Relaxed structures from a DFT study of these cases:
- a Si dangling bond (backed by three C) near the interface of SiO2 on the polar faces of 4H-SiC
- a Si dangling bond (backed by three C) with added H near the interface of SiO2 on the polar faces of 4H-SiC

They can include metastable forms and reference structures, such as a clean host or a free molecule. Learned potentials proposed many of the starting structures, and made any amorphous part.

A periodic cell (C91H8O63Si120, charge +1, net moment 1 μB), relaxed in r2SCAN:
282
Lattice="11.0972 0 0 -0.4268 11.089 0 -0.8096 0.6209 25.9901" pbc="T T T"
C 4.058 4.635 0.497
C 4.929 1.634 0.639
C 3.169 7.626 0.617
C 7.96 1.042 0.722
C 1.883 2.383 0.749
C 0.967 5.298 0.712
C 6.158 6.863 0.691
C 8.275 9.027 0.692
C 2.316 10.561 0.747
C 10.849 0.111 0.752
C 10.01 3.05 0.774
C 7.029 3.889 0.767
C 9.184 6.064 0.798
C 0.183 8.29 0.792
C 5.301 9.816 0.772
Si 3.623 2.9 1.224
Si 2.753 5.857 1.16
Si 6.59 2.175 1.337
Si 5.734 5.131 1.284
Si 7.849 7.326 1.342
Si 4.875 8.086 1.322
Si 1.896 8.821 1.332
Si 7.029 10.322 1.257
Si 1.456 0.662 1.368
Si 0.6 3.577 1.374
Si 8.734 4.315 1.379
Si -0.227 6.592 1.427
Si 9.98 9.502 1.367
Si 4.03 11.044 1.351
Si 9.631 1.365 1.484
C 2.748 5.843 3.117
C 6.593 2.149 3.226
C 3.618 2.898 3.155
C 5.727 5.11 3.187
C 7.876 7.318 3.225
C 4.877 8.071 3.208
C 1.904 8.805 3.223
C 10 9.52 3.25
C 7.034 10.311 3.181
C 4.033 11.035 3.233
C 1.467 0.668 3.251
C 9.601 1.387 3.321
C 0.617 3.609 3.253
C 8.734 4.356 3.253
C -0.222 6.571 3.279
Si 3.182 1.179 3.849
Si 5.307 3.387 3.835
Si 2.338 4.126 3.814
Si 7.435 5.594 3.847
Si 4.446 6.341 3.816
Si 1.496 7.074 3.845
Si 6.589 8.572 3.829
Si 6.168 0.429 3.853
Si 0.208 1.895 3.913
Si 8.296 2.632 3.882
Si 10.442 4.844 3.884
Si 9.579 7.806 3.882
Si 3.605 9.308 3.858
Si 0.618 10.028 3.873
Si 8.724 10.752 3.891
C 6.169 0.416 5.748
C 5.312 3.38 5.737
C 2.342 4.125 5.728
C 7.441 5.595 5.74
C 4.453 6.342 5.722
C 1.493 7.073 5.742
C 6.59 8.565 5.729
C 3.183 1.172 5.754
C 0.2 1.897 5.789
C 8.296 2.631 5.764
C 10.442 4.849 5.764
C 9.584 7.807 5.765
C 3.607 9.303 5.754
C 0.621 10.029 5.769
C 8.724 10.754 5.773
Si 1.482 0.667 6.401
Si 9.579 1.395 6.384
Si 6.586 2.136 6.375
Si 3.612 2.891 6.384
Si 0.639 3.627 6.379
Si 8.728 4.36 6.37
Si 5.73 5.109 6.358
Si 2.762 5.842 6.38
Si -0.216 6.577 6.37
Si 7.865 7.326 6.361
Si 4.884 8.065 6.369
Si 1.908 8.797 6.387
Si 10.012 9.531 6.397
Si 7.016 10.276 6.393
Si 4.037 11.025 6.388
C 8.73 4.359 8.248
C 5.725 5.113 8.242
C -0.213 6.584 8.246
C 7.861 7.334 8.237
C 1.478 0.672 8.291
C 9.576 1.393 8.258
C 6.58 2.128 8.259
C 3.612 2.887 8.284
C 0.643 3.63 8.259
C 2.758 5.844 8.278
C 4.886 8.066 8.264
C 1.906 8.799 8.278
C 10.01 9.537 8.281
C 7.013 10.281 8.285
C 4.034 11.023 8.285
Si 6.992 3.858 8.842
Si 9.163 6.115 8.832
Si 7.874 0.918 8.921
Si 4.883 1.652 8.944
Si 1.91 2.401 8.929
Si 10.039 3.107 8.857
Si 4.034 4.609 8.922
Si 1.054 5.347 8.916
Si 6.164 6.832 8.893
Si 3.189 7.566 8.921
Si 0.199 8.302 8.906
Si 8.297 9.047 8.908
Si 5.309 9.784 8.926
Si 2.332 10.523 8.92
Si -0.663 11.267 8.913
C 10.05 3.097 10.718
C 6.982 3.85 10.692
C 9.16 6.123 10.68
C 7.877 0.925 10.83
C 1.906 2.412 10.834
C 4.036 4.612 10.828
C 1.05 5.346 10.825
C 6.164 6.832 10.789
C 3.191 7.57 10.826
C 0.192 8.298 10.796
C 8.294 9.047 10.802
C 5.308 9.786 10.829
C 2.325 10.526 10.807
C -0.67 11.277 10.804
C 4.878 1.653 10.871
Si 8.726 4.36 11.114
Si 1.469 0.679 11.422
Si 5.767 5.097 11.402
Si -0.261 6.565 11.411
Si 7.878 7.304 11.402
Si 1.893 8.803 11.432
Si 10.01 9.547 11.41
Si 9.583 1.429 11.468
Si 6.602 2.167 11.464
Si 3.598 2.905 11.513
Si 0.601 3.626 11.471
Si 2.761 5.848 11.468
Si 4.898 8.064 11.477
Si 7.017 10.283 11.453
Si 4.019 11.001 11.491
C 8.74 4.337 12.838
C 1.476 0.679 13.275
C 5.815 5.081 13.28
C -0.287 6.535 13.311
C 7.9 7.271 13.296
C 1.876 8.798 13.304
C 10.015 9.56 13.277
C 7.02 10.281 13.339
C 9.584 1.454 13.441
C 6.618 2.178 13.394
C 0.564 3.628 13.419
C 2.782 5.861 13.372
C 4.918 8.056 13.416
C 4.018 10.981 13.409
C 3.582 2.923 13.472
Si 7.634 5.44 13.817
Si 8.353 2.881 13.901
Si 10.193 4.795 13.87
Si 4.553 6.301 13.941
Si 1.418 7.076 13.915
Si 9.593 7.818 13.868
Si 0.616 10.049 13.903
Si 8.727 10.78 13.949
Si 6.166 0.429 13.981
Si 3.162 1.149 13.977
Si 0.225 1.876 14.01
Si 5.346 3.415 13.98
Si 6.66 8.53 13.982
Si 3.554 9.218 14.05
Si 2.244 4.198 14.061
C 8.715 4.41 15.164
H 1.255 7.15 15.36
O 9.535 7.952 15.497
O 0.669 10.218 15.547
O 6.05 0.434 15.593
O 2.958 1.028 15.606
O 5.51 3.627 15.609
O 4.792 6.164 15.568
O 6.987 8.568 15.612
O 8.732 10.524 15.578
O 0.432 1.666 15.667
O 1.985 4.483 15.673
O 3.323 8.94 15.662
Si 1.532 0.55 16.241
Si 8.484 9.014 16.154
H 8.694 4.451 16.25
Si 5.182 4.915 16.541
H 10.403 1.77 17.119
Si 2.39 5.132 17.115
O 2.434 6.749 17.104
Si 3.074 8.244 17.128
Si 6.217 0.748 17.159
O 7.448 1.782 17.314
O 3.872 4.567 17.42
O 6.272 5.282 17.669
O 8.752 8.967 17.719
O 4.882 1.459 17.755
O 4.538 8.173 17.794
O 1.224 11.511 17.839
O 6.073 10.403 17.872
O 10.011 1.531 17.97
O 2.084 9.11 18.072
O 1.49 4.577 18.338
Si 8.598 2.156 18.39
O 8.714 3.779 18.517
Si 5.573 9.063 18.646
O 8.947 6.486 18.701
Si 8.387 7.989 18.952
Si 1.472 10.328 18.951
O 6.774 8.064 19.053
Si 4.553 2.216 19.156
O 2.989 2.6 19.286
Si 5.882 5.04 19.268
O 5.487 3.484 19.425
Si 8.7 5.081 19.486
O 0.052 10.021 19.646
Si 1.877 3.698 19.662
H 4.83 5.935 19.739
O 8.143 1.455 19.778
O 4.842 9.549 19.988
O 7.229 5.235 20.146
O 0.524 2.991 20.207
O 2.495 10.667 20.181
O 4.964 1.159 20.301
O 9.041 8.589 20.288
O 9.803 4.872 20.642
Si 4.05 10.762 20.678
Si 10.084 9.701 20.818
O 2.429 4.652 20.883
Si 8.659 1.172 21.277
Si -0.522 3.605 21.296
O 9.246 10.994 21.314
O 9.51 2.483 21.731
O 1.051 6.708 21.749
O -0.229 9.041 22.076
O 7.345 0.933 22.216
Si 1.644 5.254 22.173
O 4.512 10.663 22.23
O 0.4 4.229 22.501
Si 0.194 7.649 22.748
Si 5.617 11.521 23.064
O 9.963 6.806 23.195
O 2.524 5.519 23.51
O 5.219 1.567 23.836
O 1.138 7.923 24.045
O 8.827 4.466 24.095
O 4.108 3.703 24.219
O 9.765 2.034 24.312
O 5.082 5.989 24.307
O 3.937 8.183 24.262
O 6.684 8.241 24.275
O 2.393 10.12 24.329
O 8.709 10.375 24.326
O 6.156 10.65 24.307
O -0.002 11.235 24.325
O 2.614 1.591 24.361
Si 9.589 5.882 24.454
Si 3.676 5.18 24.595
Si 4.07 2.207 24.741
Si 5.322 7.513 24.808
Si 2.441 8.563 24.753
Si 7.315 9.671 24.824
Si 1.498 11.321 24.891
Si 9.632 11.626 24.874
Si 8.796 3.124 25.033
O 7.443 2.141 25.319
O -0.098 5.675 25.281
O 8.555 6.77 25.351
H 0.992 3.016 25.644
H 6.251 4.496 25.662
H -0.645 8.862 25.687
H 4.459 10.447 25.67

A periodic cell (C91H8O63Si120, charge +2), relaxed in r2SCAN:
282
Lattice="11.0972 0 0 -0.4268 11.089 0 -0.8096 0.6209 25.9901" pbc="T T T"
C 4.055 4.635 0.494
C 4.927 1.634 0.635
C 3.169 7.626 0.612
C 10.849 0.111 0.747
C 7.961 1.043 0.713
C 1.882 2.384 0.745
C 0.962 5.295 0.7
C 6.159 6.862 0.686
C 8.276 9.028 0.688
C 2.315 10.562 0.742
C 10.008 3.048 0.769
C 7.026 3.887 0.763
C 9.187 6.06 0.786
C 0.184 8.29 0.787
C 5.3 9.816 0.768
Si 3.621 2.902 1.22
Si 2.752 5.862 1.156
Si 6.584 2.175 1.333
Si 5.73 5.133 1.28
Si 7.846 7.332 1.34
Si 4.873 8.088 1.317
Si 1.897 8.825 1.328
Si 7.026 10.324 1.252
Si 4.027 11.046 1.347
Si 1.454 0.662 1.363
Si 0.595 3.575 1.371
Si 8.73 4.312 1.375
Si -0.228 6.599 1.427
Si 9.978 9.505 1.363
Si 9.63 1.364 1.482
C 2.746 5.842 3.114
C 1.467 0.668 3.248
C 6.594 2.148 3.222
C 3.617 2.897 3.152
C 8.733 4.356 3.249
C 5.726 5.109 3.183
C 7.877 7.316 3.221
C 4.877 8.071 3.204
C 1.904 8.805 3.22
C 10 9.52 3.247
C 7.034 10.311 3.177
C 4.033 11.034 3.229
C 9.6 1.387 3.319
C 0.616 3.608 3.25
C -0.223 6.57 3.275
Si 3.181 1.179 3.847
Si 5.304 3.387 3.832
Si 2.337 4.127 3.812
Si 7.433 5.594 3.845
Si 4.445 6.342 3.814
Si 1.497 7.077 3.843
Si 6.587 8.574 3.826
Si 6.166 0.429 3.852
Si 0.207 1.896 3.911
Si 8.294 2.632 3.88
Si 10.44 4.844 3.882
Si 9.578 7.809 3.882
Si 3.604 9.309 3.856
Si 0.617 10.029 3.871
Si 8.722 10.752 3.889
C 6.17 0.415 5.746
C 5.312 3.378 5.734
C 2.342 4.124 5.726
C 7.441 5.595 5.738
C 4.452 6.341 5.719
C 1.493 7.073 5.739
C 6.59 8.564 5.726
C 3.183 1.171 5.752
C 0.2 1.896 5.787
C 8.296 2.63 5.762
C 10.442 4.849 5.761
C 9.584 7.806 5.763
C 3.607 9.302 5.752
C 0.622 10.029 5.767
C 8.724 10.753 5.771
Si 1.483 0.666 6.4
Si 9.58 1.394 6.384
Si 6.586 2.134 6.375
Si 3.613 2.889 6.383
Si 0.639 3.626 6.379
Si 8.728 4.359 6.369
Si 5.73 5.107 6.357
Si 2.763 5.841 6.379
Si -0.215 6.576 6.369
Si 7.866 7.324 6.36
Si 4.885 8.064 6.367
Si 1.909 8.796 6.387
Si 10.013 9.53 6.396
Si 7.016 10.275 6.393
Si 4.038 11.023 6.387
C 8.729 4.359 8.247
C 5.725 5.113 8.241
C -0.213 6.583 8.245
C 7.861 7.334 8.236
C 1.478 0.672 8.29
C 9.575 1.393 8.258
C 6.58 2.127 8.258
C 3.612 2.887 8.283
C 0.643 3.63 8.259
C 2.758 5.843 8.277
C 4.886 8.065 8.263
C 1.906 8.799 8.277
C 10.01 9.537 8.28
C 7.013 10.28 8.284
C 4.034 11.022 8.284
Si 6.993 3.856 8.842
Si 9.164 6.114 8.832
Si 7.875 0.916 8.922
Si 4.883 1.65 8.945
Si 1.911 2.4 8.931
Si 10.04 3.106 8.859
Si 4.035 4.607 8.923
Si 1.055 5.346 8.918
Si 6.165 6.831 8.894
Si 3.191 7.565 8.922
Si 0.2 8.3 8.908
Si 8.298 9.045 8.909
Si 5.31 9.783 8.927
Si 2.333 10.522 8.921
Si -0.661 11.266 8.915
C 10.051 3.096 10.721
C 6.981 3.85 10.691
C 9.16 6.123 10.679
C 7.877 0.925 10.83
C 1.906 2.413 10.834
C 4.036 4.612 10.828
C 1.051 5.346 10.825
C 6.164 6.832 10.788
C 3.192 7.57 10.826
C 0.192 8.298 10.796
C 8.294 9.047 10.802
C 5.308 9.786 10.829
C 2.326 10.526 10.807
C -0.67 11.278 10.804
C 4.878 1.653 10.871
Si 8.722 4.364 11.116
Si 1.468 0.681 11.426
Si 5.766 5.099 11.405
Si -0.262 6.566 11.416
Si 7.876 7.305 11.406
Si 1.892 8.805 11.436
Si 10.008 9.548 11.414
Si 9.582 1.43 11.475
Si 6.601 2.168 11.469
Si 3.597 2.907 11.518
Si 0.6 3.628 11.477
Si 2.76 5.85 11.473
Si 4.897 8.066 11.481
Si 7.015 10.284 11.458
Si 4.017 11.003 11.496
C 8.746 4.331 12.839
C 1.478 0.678 13.276
C 5.819 5.079 13.28
C -0.285 6.534 13.313
C 7.903 7.268 13.296
C 1.877 8.797 13.305
C 10.017 9.559 13.278
C 7.021 10.279 13.34
C 9.585 1.451 13.443
C 6.62 2.176 13.395
C 0.567 3.627 13.42
C 2.785 5.86 13.373
C 4.921 8.055 13.416
C 4.019 10.979 13.41
C 3.584 2.922 13.473
Si 7.635 5.44 13.823
Si 8.352 2.881 13.909
Si 10.193 4.796 13.878
Si 4.554 6.301 13.948
Si 1.418 7.077 13.922
Si 9.594 7.819 13.874
Si 0.616 10.05 13.91
Si 6.165 0.429 13.989
Si 3.162 1.149 13.984
Si 0.226 1.876 14.018
Si 5.347 3.415 13.988
Si 6.66 8.53 13.989
Si 8.726 10.779 13.956
Si 2.243 4.2 14.07
Si 3.553 9.217 14.058
C 8.714 4.412 15.167
H 1.254 7.151 15.367
O 9.535 7.952 15.5
O 0.668 10.22 15.55
O 6.048 0.434 15.597
O 2.958 1.028 15.609
O 5.516 3.629 15.611
O 4.798 6.162 15.569
O 6.989 8.566 15.614
O 8.733 10.523 15.581
O 0.436 1.668 15.669
O 1.979 4.486 15.676
O 3.32 8.937 15.664
Si 8.485 9.014 16.163
Si 1.533 0.55 16.25
H 8.691 4.454 16.253
Si 5.184 4.914 16.55
H 10.415 1.785 17.138
Si 2.389 5.132 17.123
O 2.438 6.747 17.104
Si 3.075 8.244 17.136
Si 6.222 0.747 17.166
O 7.451 1.784 17.309
O 3.87 4.56 17.416
O 6.272 5.285 17.674
O 8.755 8.968 17.725
O 4.885 1.454 17.762
O 4.542 8.178 17.793
O 1.225 11.512 17.845
O 6.084 10.4 17.871
O 10.01 1.525 17.976
O 2.083 9.11 18.073
O 1.49 4.574 18.343
Si 8.598 2.159 18.391
O 8.72 3.781 18.509
Si 5.578 9.064 18.648
O 8.951 6.486 18.7
Si 8.388 7.987 18.958
Si 1.472 10.327 18.957
O 6.776 8.061 19.055
Si 4.556 2.215 19.163
O 2.991 2.598 19.288
Si 5.885 5.04 19.276
O 5.489 3.484 19.425
Si 8.705 5.08 19.483
O 0.051 10.021 19.647
Si 1.878 3.693 19.666
H 4.832 5.935 19.746
O 8.135 1.463 19.779
O 4.846 9.554 19.987
O 7.235 5.232 20.148
O 0.527 2.985 20.213
O 2.495 10.665 20.185
O 4.964 1.161 20.31
O 9.041 8.588 20.295
O 9.809 4.872 20.638
Si 4.05 10.761 20.679
Si 10.081 9.705 20.817
O 2.429 4.65 20.886
Si 8.656 1.176 21.275
Si -0.523 3.604 21.296
O 9.244 10.999 21.312
O 9.505 2.487 21.734
O 1.052 6.712 21.747
O -0.231 9.05 22.079
O 7.345 0.933 22.219
Si 1.64 5.256 22.17
O 4.509 10.659 22.234
O 0.395 4.233 22.504
Si 0.193 7.655 22.74
Si 5.616 11.518 23.06
O 9.96 6.811 23.188
O 2.517 5.522 23.512
O 5.221 1.563 23.841
O 1.133 7.925 24.045
O 8.821 4.468 24.093
O 4.11 3.704 24.217
O 9.763 2.033 24.31
O 5.083 5.987 24.307
O 3.938 8.183 24.259
O 6.69 8.235 24.275
O 2.397 10.122 24.327
O 8.71 10.37 24.324
O 6.154 10.646 24.306
O -0.002 11.233 24.321
O 2.61 1.594 24.359
Si 9.586 5.882 24.438
Si 3.675 5.18 24.586
Si 4.069 2.207 24.732
Si 2.441 8.563 24.742
Si 5.322 7.513 24.799
Si 7.315 9.669 24.815
Si 1.499 11.322 24.882
Si 9.632 11.623 24.864
Si 8.794 3.122 25.025
O 7.441 2.138 25.318
O -0.105 5.687 25.28
O 8.561 6.772 25.351
H 0.99 3.017 25.639
H 6.248 4.494 25.658
H -0.644 8.862 25.682
H 4.459 10.447 25.665
